Relaxed structures from a DFT study of C on O's site next to a vacancy of O in Al2O3 (R-3c)

They can include metastable forms and reference structures, such as a clean host or a free molecule. Learned potentials proposed many of the starting structures, and made any amorphous part.

A periodic cell (Al76CO112), relaxed in r2SCAN:
189
Lattice="4.7594 10.9914 -4.332 7.1392 -9.6175 -4.332 -11.8986 -1.3739 -4.332" pbc="T T T"
O -0.731 -1.48 -11.916
O 1.651 0.106 -11.907
O -0.93 1.376 -11.902
Al -0.002 0.009 -11.069
Al 0.008 -2.741 -10.585
Al -2.386 1.372 -10.589
Al 2.379 1.369 -10.582
O -1.63 -5.397 -9.775
O 0.919 -4.121 -9.752
O -1.644 -2.86 -9.754
O 5.5 1.263 -9.754
O 3.106 2.862 -9.751
O -3.835 -4.102 -9.718
O 3.101 -2.86 -9.748
O -4.026 -1.26 -9.746
O 0.727 -1.262 -9.747
O 5.488 -1.261 -9.747
O -1.463 -0.002 -9.747
O 3.301 -0.009 -9.744
O -4.041 1.264 -9.738
O 0.723 1.261 -9.745
O -1.67 2.856 -9.741
O -3.862 4.122 -9.745
O 0.917 4.127 -9.742
O -1.667 5.382 -9.739
Al -4.782 -5.463 -8.87
Al 0.001 -5.497 -8.906
Al -2.38 -1.371 -8.904
Al 2.378 -1.372 -8.901
Al 7.14 -1.366 -8.903
Al -4.77 2.737 -8.902
Al 4.759 2.741 -8.924
Al -0.012 2.751 -8.911
Al -2.384 6.862 -8.897
Al -4.779 -8.235 -8.423
Al -2.382 -4.114 -8.419
Al 2.382 -4.122 -8.421
Al -4.771 -0.008 -8.417
Al 0 0.005 -8.419
Al 4.76 -0.007 -8.425
Al 9.509 0.019 -8.425
Al -2.398 4.118 -8.423
Al 2.373 4.12 -8.43
Al -4.749 8.251 -8.424
O -3.117 -8.357 -7.564
O -0.724 -6.746 -7.56
O -3.296 -5.483 -7.568
O 1.458 -5.503 -7.596
O -5.493 -4.235 -7.568
O -0.728 -4.232 -7.59
O 4.03 -4.237 -7.584
O -3.093 -2.634 -7.573
O 1.649 -2.64 -7.584
O 6.403 -2.62 -7.578
O -5.645 -1.408 -7.581
O -0.922 -1.37 -7.581
O 3.838 -1.379 -7.581
O 8.595 -1.338 -7.575
O -3.118 -0.107 -7.577
O 1.656 -0.112 -7.586
O 6.409 -0.106 -7.583
O -5.559 1.483 -7.575
O -0.748 1.486 -7.59
O 4.044 1.478 -7.62
O 8.786 1.495 -7.58
O -3.34 2.744 -7.582
O 1.445 2.749 -7.603
O 6.223 2.756 -7.574
O -5.533 4.021 -7.596
O -0.752 4.009 -7.597
O 4.042 4.021 -7.615
O 8.782 4.012 -7.575
O -7.854 5.603 -7.593
O -3.124 5.602 -7.58
O 1.658 5.608 -7.571
O -5.684 6.874 -7.588
O -0.929 6.867 -7.582
O -3.106 8.127 -7.578
O -0.92 -9.636 -7.543
O -5.502 -6.753 -7.547
Al 9.515 -2.716 -6.75
Al 4.756 5.491 -6.809
Al -7.146 -6.876 -6.734
Al -2.39 -6.868 -6.735
Al 2.393 -6.863 -6.742
Al -4.736 -2.759 -6.733
Al 4.757 -2.753 -6.742
Al 0.002 -2.747 -6.744
Al -2.394 1.375 -6.735
Al 2.392 1.385 -6.749
Al 7.142 1.368 -6.737
Al -4.764 5.501 -6.73
Al -0.021 5.496 -6.748
Al -2.373 9.608 -6.73
Al -7.179 1.226 -6.627
Al 2.387 -9.616 -6.254
Al -0.004 -5.498 -6.257
Al 4.793 -5.513 -6.255
Al -7.122 -1.433 -6.256
Al 2.384 -1.367 -6.256
Al 7.14 -1.373 -6.255
Al -4.786 2.735 -6.259
Al -0.013 2.734 -6.274
Al 4.78 2.737 -6.291
Al 7.157 6.882 -6.282
Al -4.772 -5.502 -6.241
Al -2.372 -1.369 -6.25
Al -2.386 6.871 -6.25
Al 2.367 6.877 -6.248
Al -9.626 2.768 -6.139
O 0.926 1.367 -5.458
O -6.457 2.637 -5.47
O 3.156 2.642 -5.55
O 0.675 4.264 -5.484
O 5.491 6.819 -5.464
O 3.112 -8.131 -5.416
O 0.928 -6.871 -5.421
O 5.681 -6.871 -5.402
O -1.653 -5.602 -5.412
O 3.115 -5.608 -5.424
O -8.791 -4.01 -5.415
O -4.029 -4.017 -5.407
O 0.728 -4.016 -5.42
O 5.482 -4.006 -5.408
O -6.206 -2.768 -5.404
O -1.454 -2.749 -5.414
O 3.3 -2.749 -5.42
O -8.78 -1.489 -5.412
O -4.02 -1.492 -5.406
O 0.729 -1.489 -5.424
O 5.493 -1.493 -5.414
O -6.401 0.065 -5.386
O -1.648 0.118 -5.412
O 3.129 0.106 -5.416
O -3.852 1.372 -5.42
O 5.692 1.367 -5.423
O -1.661 2.639 -5.423
O -4.045 4.225 -5.424
O 5.459 4.251 -5.383
O -1.475 5.508 -5.413
O 3.319 5.475 -5.372
O 0.718 6.777 -5.428
O 3.109 8.357 -5.413
O 0.926 9.624 -5.416
O 7.817 -5.566 -5.318
O -8.544 1.377 -5.289
Al 2.283 4.068 -4.697
Al 4.768 -8.234 -4.579
Al -2.379 -4.121 -4.572
Al 2.381 -4.124 -4.592
Al -9.526 -0.005 -4.565
Al -4.746 -0.007 -4.566
Al 0.026 0.015 -4.583
Al 4.782 -0.02 -4.578
Al -2.377 4.128 -4.574
Al 4.757 8.314 -4.582
Al 4.847 5.665 -4.231
Al 2.388 -6.873 -4.101
Al -4.757 -2.751 -4.083
Al 4.754 -2.758 -4.093
Al 0.002 -2.734 -4.095
Al -2.357 1.381 -4.084
Al 2.439 1.363 -4.073
Al 0.012 5.516 -4.073
Al -7.152 1.362 -4.022
O 1.651 -5.391 -3.255
O 3.833 -4.131 -3.251
O 1.655 -2.864 -3.261
O -0.731 -1.258 -3.252
O 1.464 -0.037 -3.269
O -5.485 1.27 -3.253
O -0.695 1.28 -3.257
O -3.101 2.858 -3.254
O 1.636 5.518 -3.252
O -0.925 -4.119 -3.245
O -3.104 -2.857 -3.247
O -5.478 -1.266 -3.241
O 4.039 -1.295 -3.241
O -3.294 0.009 -3.249
O 4.119 1.175 -3.248
C 1.971 2.956 -3.222
O -0.911 4.133 -3.247
Al 0.142 2.777 -2.46
Al -2.372 -1.367 -2.411
Al 2.378 -1.375 -2.416
Al 0.01 0.03 -1.938
O 0.927 -1.352 -1.088
O -1.646 -0.108 -1.086
O 0.725 1.485 -1.052
